Relaxed structures from a DFT study of interstitial La at the 30° Shockley partial in Si (Fd-3m)

They can include metastable forms and reference structures, such as a clean host or a free molecule. Learned potentials proposed many of the starting structures, and made any amorphous part.

The defect in the perfect supercell (LaSi576, net moment 1 μB), relaxed in r2SCAN:
577
Lattice="20.0042 -18.8602 0 20.0042 18.8602 0 0 0 15.3993" pbc="T T T"
Si 20.002 -16.5 0.001
Si 22.223 -15.715 0.001
Si 15.554 -13.361 0.001
Si 22.218 -13.356 0.003
Si 17.775 -12.575 0.002
Si 24.442 -12.572 -0.001
Si 11.112 -10.217 0
Si 17.77 -10.218 0.003
Si 24.384 -10.212 0.018
Si 13.333 -9.434 0.001
Si 19.99 -9.43 0.007
Si 13.336 -7.078 0
Si 19.996 -7.072 0.004
Si 26.648 -7.012 0.016
Si 8.891 -6.289 0
Si 15.557 -6.291 0.002
Si 22.216 -6.28 0.006
Si 8.892 -3.932 -0.001
Si 15.561 -3.935 0
Si 22.223 -3.923 0.004
Si 28.889 -3.919 0.001
Si 35.573 -3.911 -0.001
Si 4.44 -3.155 0
Si 11.117 -3.154 -0.001
Si 17.781 -3.145 0.001
Si 24.443 -3.13 0.005
Si 31.115 -3.138 -0.001
Si 4.432 -0.802 0
Si 17.785 -0.788 -0.001
Si 24.446 -0.774 0.002
Si 31.116 -0.781 0
Si 37.788 -0.778 -0.001
Si 0.001 0.004 0
Si 6.654 -0.029 -0.001
Si 20.006 0.002 0
Si 26.67 0.008 0.001
Si 33.339 0.003 -0.001
Si 6.628 2.323 0
Si 26.671 2.364 0
Si 33.338 2.359 0
Si 22.229 3.148 -0.001
Si 28.894 3.146 0
Si 35.561 3.143 0
Si 28.894 5.502 -0.001
Si 24.453 6.29 -0.001
Si 31.116 6.286 0
La 8.912 7.851 0.029
Si 24.454 8.646 -0.001
Si 26.674 9.431 -0.001
Si 26.673 11.788 -0.001
Si 22.227 12.571 -0.001
Si 22.222 14.926 -0.001
Si 17.79 15.727 -0.001
Si 26.546 -9.342 0.054
Si 18.889 -15.717 1.926
Si 18.885 -13.36 1.927
Si 14.444 -12.576 1.925
Si 21.103 -12.573 1.929
Si 14.442 -10.22 1.926
Si 21.085 -10.216 1.94
Si 10.002 -9.432 1.924
Si 16.662 -9.433 1.928
Si 23.297 -9.419 1.947
Si 10.002 -7.075 1.924
Si 16.667 -7.076 1.927
Si 23.324 -7.063 1.934
Si 12.225 -6.293 1.924
Si 18.887 -6.287 1.929
Si 25.537 -6.252 1.945
Si 32.238 -6.268 1.932
Si 5.557 -3.932 1.925
Si 12.228 -3.938 1.924
Si 18.892 -3.93 1.926
Si 25.55 -3.901 1.938
Si 32.23 -3.914 1.927
Si 14.45 -3.151 1.924
Si 7.78 -3.15 1.925
Si 21.112 -3.139 1.928
Si 27.778 -3.131 1.928
Si 34.455 -3.135 1.925
Si 1.107 -0.787 1.926
Si 7.78 -0.793 1.927
Si 14.454 -0.795 1.923
Si 21.116 -0.782 1.926
Si 27.781 -0.776 1.926
Si 34.452 -0.78 1.925
Si 3.33 -0.005 1.926
Si 10.015 -0.037 1.936
Si 16.674 -0.004 1.924
Si 23.336 0.009 1.927
Si 30.005 0.005 1.925
Si 36.674 0.003 1.925
Si 3.322 2.352 1.928
Si 16.678 2.353 1.923
Si 23.339 2.364 1.924
Si 30.005 2.361 1.924
Si 36.672 2.359 1.926
Si 5.544 3.129 1.935
Si 12.249 3.109 1.934
Si 18.898 3.143 1.923
Si 25.561 3.149 1.924
Si 32.227 3.144 1.924
Si 18.903 5.5 1.922
Si 25.563 5.505 1.923
Si 32.227 5.501 1.924
Si 14.485 6.276 1.933
Si 21.123 6.289 1.922
Si 27.785 6.288 1.924
Si 21.124 8.646 1.923
Si 27.785 8.645 1.923
Si 16.707 9.431 1.934
Si 23.344 9.432 1.923
Si 16.676 11.79 1.926
Si 23.34 11.788 1.924
Si 18.898 12.576 1.924
Si 25.562 12.572 1.925
Si 18.894 14.933 1.925
Si 21.116 15.716 1.925
Si 25.495 -13.373 1.952
Si 29.997 -7 1.952
Si 10.031 2.313 1.957
Si 12.284 5.457 1.958
Si 14.497 8.631 1.955
Si 30.002 -9.318 2.069
Si 7.683 6.251 2.052
Si 27.618 -10.088 2.195
Si 11.111 -10.217 3.849
Si 13.332 -9.435 3.849
Si 13.335 -7.079 3.849
Si 8.892 -6.291 3.849
Si 15.56 -3.935 3.849
Si 35.563 -3.926 3.85
Si 4.447 -3.144 3.85
Si 17.785 -0.788 3.849
Si 37.783 -0.785 3.85
Si 20.005 0.002 3.85
Si 20.009 2.359 3.848
Si 26.672 2.365 3.849
Si 33.337 2.36 3.85
Si 22.229 3.149 3.848
Si 28.894 3.147 3.849
Si 22.233 5.505 3.847
Si 28.895 5.503 3.848
Si 11.12 6.282 3.836
Si 24.453 6.291 3.847
Si 31.116 6.287 3.849
Si 24.455 8.647 3.847
Si 26.676 9.43 3.848
Si 20.01 11.79 3.849
Si 26.674 11.787 3.849
Si 15.564 12.576 3.85
Si 22.231 12.576 3.849
Si 22.228 14.932 3.85
Si 17.782 15.718 3.85
Si 19.997 -16.503 3.853
Si 22.217 -15.716 3.854
Si 15.552 -13.361 3.851
Si 22.194 -13.358 3.865
Si 17.773 -12.575 3.852
Si 24.411 -12.574 3.878
Si 17.764 -10.219 3.856
Si 24.371 -10.215 3.888
Si 19.981 -9.429 3.863
Si 19.995 -7.072 3.855
Si 26.645 -7 3.886
Si 15.556 -6.291 3.851
Si 22.215 -6.279 3.858
Si 28.881 -6.248 3.877
Si 8.893 -3.935 3.85
Si 22.221 -3.922 3.855
Si 28.881 -3.897 3.864
Si 11.12 -3.163 3.854
Si 17.781 -3.145 3.85
Si 24.439 -3.123 3.861
Si 31.113 -3.134 3.853
Si 4.444 -0.788 3.851
Si 11.126 -0.811 3.859
Si 24.445 -0.769 3.855
Si 31.115 -0.778 3.851
Si -0.003 0 3.851
Si 6.668 -0.006 3.851
Si 13.348 -0.021 3.854
Si 26.669 0.009 3.851
Si 33.338 0.003 3.85
Si 13.355 2.331 3.858
Si 6.666 2.351 3.855
Si 8.894 3.12 3.858
Si 15.573 3.134 3.851
Si 35.559 3.143 3.85
Si 8.898 5.478 3.887
Si 15.588 5.492 3.857
Si 17.804 6.285 3.853
Si 11.137 8.645 3.89
Si 17.808 8.643 3.857
Si 13.358 9.436 3.856
Si 20.023 9.433 3.852
Si 13.34 11.793 3.853
Si 26.547 -9.341 4.047
Si 18.885 -15.719 5.777
Si 18.874 -13.362 5.782
Si 25.553 -13.362 5.782
Si 14.44 -12.576 5.774
Si 21.09 -12.573 5.788
Si 14.437 -10.221 5.776
Si 21.076 -10.216 5.795
Si 27.792 -10.222 5.827
Si 10.002 -9.432 5.774
Si 16.655 -9.434 5.778
Si 23.287 -9.421 5.809
Si 30.01 -9.421 5.789
Si 10.003 -7.076 5.774
Si 16.665 -7.078 5.775
Si 23.322 -7.062 5.787
Si 30.006 -7.064 5.78
Si 12.227 -6.299 5.775
Si 18.885 -6.286 5.778
Si 32.23 -6.282 5.777
Si 25.534 -6.242 5.808
Si 5.559 -3.93 5.774
Si 12.232 -3.946 5.776
Si 18.89 -3.929 5.776
Si 25.547 -3.893 5.794
Si 32.227 -3.925 5.775
Si 14.452 -3.156 5.777
Si 7.782 -3.147 5.774
Si 21.11 -3.138 5.778
Si 27.773 -3.119 5.788
Si 34.45 -3.142 5.774
Si 1.11 -0.785 5.775
Si 7.783 -0.791 5.775
Si 14.457 -0.801 5.777
Si 21.115 -0.781 5.775
Si 27.778 -0.767 5.782
Si 34.449 -0.785 5.774
Si 3.333 0 5.775
Si 10.009 -0.015 5.775
Si 16.676 -0.006 5.775
Si 23.334 0.015 5.777
Si 30.003 0.007 5.776
Si 36.671 0 5.775
Si 10.014 2.341 5.776
Si 3.33 2.357 5.777
Si 16.682 2.351 5.774
Si 23.339 2.369 5.774
Si 30.004 2.363 5.775
Si 36.668 2.356 5.776
Si 5.553 3.141 5.778
Si 12.234 3.136 5.769
Si 18.902 3.143 5.774
Si 32.226 3.145 5.774
Si 25.561 3.152 5.773
Si 12.233 5.495 5.762
Si 18.911 5.5 5.775
Si 25.565 5.507 5.771
Si 32.224 5.501 5.774
Si 7.772 6.28 5.789
Si 14.458 6.283 5.768
Si 21.129 6.29 5.774
Si 27.786 6.289 5.773
Si 14.467 8.641 5.774
Si 21.133 8.646 5.774
Si 27.786 8.645 5.773
Si 16.687 9.431 5.773
Si 23.351 9.433 5.773
Si 16.676 11.788 5.773
Si 23.342 11.79 5.773
Si 18.897 12.575 5.773
Si 25.564 12.574 5.774
Si 18.894 14.932 5.774
Si 21.116 15.718 5.774
Si 19.999 -16.503 7.701
Si 22.221 -15.718 7.701
Si 15.544 -13.362 7.701
Si 22.215 -13.36 7.703
Si 17.762 -12.575 7.703
Si 24.44 -12.576 7.705
Si 11.109 -10.218 7.7
Si 17.755 -10.219 7.706
Si 24.436 -10.218 7.71
Si 13.33 -9.437 7.701
Si 19.968 -9.426 7.71
Si 26.662 -9.423 7.718
Si 13.336 -7.083 7.7
Si 19.991 -7.07 7.705
Si 26.669 -7.06 7.709
Si 8.893 -6.29 7.699
Si 15.557 -6.296 7.7
Si 22.211 -6.277 7.708
Si 28.893 -6.277 7.703
Si 8.894 -3.934 7.698
Si 15.563 -3.942 7.699
Si 22.218 -3.919 7.705
Si 28.891 -3.918 7.702
Si 35.563 -3.928 7.698
Si 11.12 -3.158 7.696
Si 4.447 -3.143 7.699
Si 17.782 -3.147 7.701
Si 24.433 -3.112 7.709
Si 31.115 -3.138 7.7
Si 4.446 -0.786 7.699
Si 11.124 -0.805 7.693
Si 17.788 -0.791 7.698
Si 24.442 -0.76 7.704
Si 31.114 -0.781 7.7
Si 37.784 -0.786 7.699
Si -0.002 0 7.699
Si 6.67 -0.003 7.699
Si 13.344 -0.01 7.695
Si 20.007 0.001 7.7
Si 26.665 0.02 7.702
Si 33.337 0.001 7.699
Si 13.347 2.348 7.692
Si 6.671 2.354 7.699
Si 20.013 2.358 7.697
Si 26.669 2.373 7.7
Si 33.335 2.358 7.7
Si 8.898 3.132 7.695
Si 15.568 3.138 7.694
Si 28.893 3.15 7.7
Si 35.556 3.142 7.7
Si 22.232 3.15 7.699
Si 8.901 5.49 7.694
Si 15.572 5.496 7.691
Si 22.24 5.506 7.697
Si 28.894 5.505 7.699
Si 11.123 6.281 7.69
Si 17.794 6.286 7.694
Si 24.459 6.291 7.697
Si 31.115 6.287 7.7
Si 11.127 8.64 7.694
Si 17.804 8.643 7.692
Si 24.459 8.647 7.697
Si 13.35 9.429 7.693
Si 20.021 9.433 7.694
Si 26.678 9.431 7.698
Si 13.341 11.787 7.697
Si 20.01 11.789 7.697
Si 26.675 11.788 7.699
Si 15.563 12.574 7.697
Si 22.231 12.576 7.698
Si 22.229 14.933 7.698
Si 17.782 15.718 7.698
Si 18.885 -15.718 9.624
Si 18.877 -13.362 9.623
Si 25.557 -13.364 9.625
Si 14.439 -12.576 9.627
Si 21.095 -12.575 9.622
Si 14.436 -10.22 9.628
Si 21.087 -10.217 9.624
Si 27.798 -10.225 9.606
Si 10.001 -9.432 9.625
Si 16.654 -9.433 9.631
Si 23.302 -9.425 9.619
Si 10.002 -7.076 9.624
Si 16.664 -7.077 9.628
Si 23.327 -7.065 9.629
Si 30.009 -7.066 9.623
Si 12.226 -6.298 9.623
Si 18.884 -6.285 9.63
Si 25.543 -6.255 9.618
Si 32.233 -6.282 9.62
Si 5.559 -3.93 9.623
Si 12.231 -3.945 9.619
Si 18.889 -3.929 9.628
Si 25.551 -3.901 9.623
Si 32.228 -3.925 9.623
Si 14.453 -3.158 9.62
Si 7.782 -3.148 9.623
Si 21.109 -3.137 9.63
Si 27.776 -3.122 9.62
Si 34.451 -3.141 9.623
Si 1.11 -0.785 9.624
Si 7.784 -0.792 9.621
Si 14.458 -0.804 9.614
Si 21.115 -0.781 9.627
Si 27.778 -0.769 9.622
Si 34.449 -0.784 9.623
Si 3.333 -0.001 9.624
Si 10.012 -0.023 9.614
Si 16.677 -0.006 9.62
Si 23.334 0.015 9.63
Si 30.004 0.008 9.623
Si 36.672 0 9.623
Si 10.018 2.33 9.608
Si 3.331 2.357 9.625
Si 16.683 2.351 9.616
Si 23.339 2.369 9.626
Si 30.003 2.363 9.624
Si 36.668 2.356 9.624
Si 5.555 3.138 9.622
Si 12.237 3.13 9.616
Si 18.903 3.142 9.619
Si 32.226 3.145 9.624
Si 25.561 3.153 9.626
Si 12.241 5.49 9.61
Si 18.914 5.499 9.612
Si 25.564 5.507 9.625
Si 32.223 5.501 9.626
Si 7.779 6.277 9.606
Si 14.464 6.282 9.615
Si 21.131 6.29 9.618
Si 27.785 6.289 9.625
Si 14.48 8.641 9.605
Si 21.132 8.647 9.617
Si 27.785 8.645 9.625
Si 10.012 9.434 9.604
Si 16.696 9.431 9.612
Si 23.35 9.433 9.621
Si 16.678 11.788 9.619
Si 23.342 11.789 9.622
Si 18.899 12.576 9.621
Si 25.564 12.573 9.623
Si 18.895 14.933 9.622
Si 21.117 15.718 9.623
Si 26.581 -9.365 11.417
Si 19.997 -16.504 11.548
Si 22.218 -15.72 11.548
Si 22.202 -13.361 11.544
Si 24.421 -12.579 11.536
Si 24.392 -10.221 11.544
Si 26.659 -7.017 11.543
Si 8.891 -6.291 11.549
Si 28.89 -6.255 11.534
Si 8.892 -3.935 11.547
Si 15.56 -3.935 11.55
Si 28.887 -3.902 11.541
Si 35.565 -3.926 11.546
Si 11.12 -3.165 11.543
Si 4.447 -3.145 11.548
Si 31.117 -3.133 11.546
Si 4.445 -0.789 11.548
Si 11.128 -0.814 11.533
Si 17.784 -0.788 11.548
Si 31.116 -0.778 11.548
Si 37.784 -0.785 11.548
Si -0.003 -0.001 11.548
Si 6.669 -0.007 11.546
Si 13.35 -0.027 11.535
Si 33.339 0.004 11.548
Si 6.67 2.349 11.544
Si 13.361 2.323 11.525
Si 20.009 2.359 11.547
Si 26.671 2.365 11.55
Si 33.338 2.36 11.549
Si 8.903 3.107 11.526
Si 15.576 3.133 11.538
Si 28.894 3.147 11.55
Si 35.56 3.143 11.549
Si 8.915 5.457 11.49
Si 15.599 5.491 11.524
Si 22.232 5.506 11.548
Si 11.131 6.276 11.529
Si 17.811 6.284 11.534
Si 24.453 6.291 11.549
Si 11.165 8.637 11.486
Si 17.813 8.642 11.531
Si 24.454 8.647 11.548
Si 13.375 9.432 11.524
Si 20.026 9.433 11.541
Si 26.675 9.43 11.549
Si 13.344 11.79 11.542
Si 20.01 11.79 11.546
Si 26.673 11.787 11.548
Si 15.565 12.576 11.544
Si 22.231 12.575 11.547
Si 22.228 14.932 11.547
Si 17.783 15.718 11.547
Si 15.552 -13.361 11.55
Si 17.773 -12.575 11.551
Si 11.109 -10.217 11.551
Si 17.768 -10.219 11.552
Si 13.33 -9.434 11.552
Si 19.987 -9.429 11.553
Si 13.334 -7.078 11.55
Si 19.996 -7.072 11.553
Si 15.556 -6.291 11.552
Si 22.217 -6.28 11.553
Si 22.222 -3.923 11.552
Si 17.78 -3.145 11.552
Si 24.441 -3.128 11.551
Si 24.446 -0.772 11.55
Si 20.005 0.003 11.55
Si 26.67 0.009 11.55
Si 22.228 3.151 11.55
Si 28.894 5.503 11.55
Si 31.114 6.287 11.551
Si 27.693 -10.141 13.262
Si 30.096 -9.32 13.33
Si 7.714 6.168 13.344
Si 10.033 2.308 13.434
Si 12.254 3.101 13.445
Si 12.301 5.446 13.401
Si 14.497 6.275 13.445
Si 14.504 8.632 13.432
Si 18.89 -15.715 13.475
Si 18.885 -13.359 13.476
Si 25.507 -13.389 13.458
Si 14.443 -12.576 13.475
Si 21.105 -12.573 13.477
Si 14.442 -10.219 13.475
Si 21.093 -10.215 13.477
Si 10.001 -9.431 13.475
Si 16.662 -9.433 13.477
Si 23.308 -9.42 13.477
Si 10.002 -7.075 13.474
Si 16.667 -7.076 13.476
Si 23.325 -7.063 13.48
Si 30.017 -7.006 13.454
Si 12.225 -6.294 13.475
Si 18.887 -6.287 13.478
Si 25.542 -6.261 13.476
Si 32.246 -6.26 13.465
Si 5.556 -3.932 13.473
Si 12.228 -3.938 13.473
Si 18.891 -3.93 13.476
Si 25.553 -3.908 13.476
Si 32.237 -3.907 13.471
Si 7.78 -3.15 13.473
Si 14.45 -3.151 13.474
Si 21.112 -3.139 13.477
Si 27.779 -3.132 13.475
Si 34.46 -3.13 13.472
Si 1.105 -0.791 13.473
Si 7.781 -0.794 13.47
Si 14.454 -0.795 13.47
Si 21.116 -0.782 13.475
Si 27.781 -0.777 13.475
Si 34.454 -0.777 13.473
Si 3.327 -0.011 13.473
Si 10.017 -0.04 13.455
Si 16.674 -0.004 13.473
Si 23.336 0.009 13.476
Si 30.005 0.004 13.474
Si 36.676 0.005 13.473
Si 3.318 2.344 13.473
Si 16.679 2.353 13.469
Si 23.339 2.365 13.474
Si 30.005 2.361 13.474
Si 36.673 2.361 13.474
Si 5.54 3.119 13.467
Si 18.899 3.143 13.472
Si 25.561 3.149 13.474
Si 32.227 3.144 13.474
Si 18.904 5.5 13.469
Si 25.562 5.505 13.473
Si 32.226 5.501 13.474
Si 21.123 6.29 13.473
Si 27.784 6.288 13.474
Si 21.124 8.646 13.472
Si 27.784 8.645 13.474
Si 16.712 9.43 13.454
Si 23.344 9.432 13.473
Si 16.677 11.789 13.468
Si 23.34 11.788 13.473
Si 18.898 12.575 13.471
Si 25.562 12.572 13.473
Si 18.893 14.932 13.472
Si 21.114 15.714 13.472
Si 8.963 5.223 15.336
Si 11.394 8.679 15.331
Si 28.892 -6.277 15.397
Si 11.122 -0.798 15.396
Si 13.345 -0.011 15.396
Si 13.35 2.345 15.392
Si 20.008 2.359 15.397
Si 8.9 2.939 15.393
Si 15.571 3.135 15.394
Si 15.575 5.493 15.391
Si 22.232 5.504 15.397
Si 11.31 6.138 15.366
Si 17.794 6.283 15.395
Si 17.795 8.641 15.395
Si 20.013 9.43 15.397
Si 13.53 9.489 15.39
Si 13.354 11.837 15.396
Si 20.005 11.787 15.397
Si 15.58 12.597 15.397
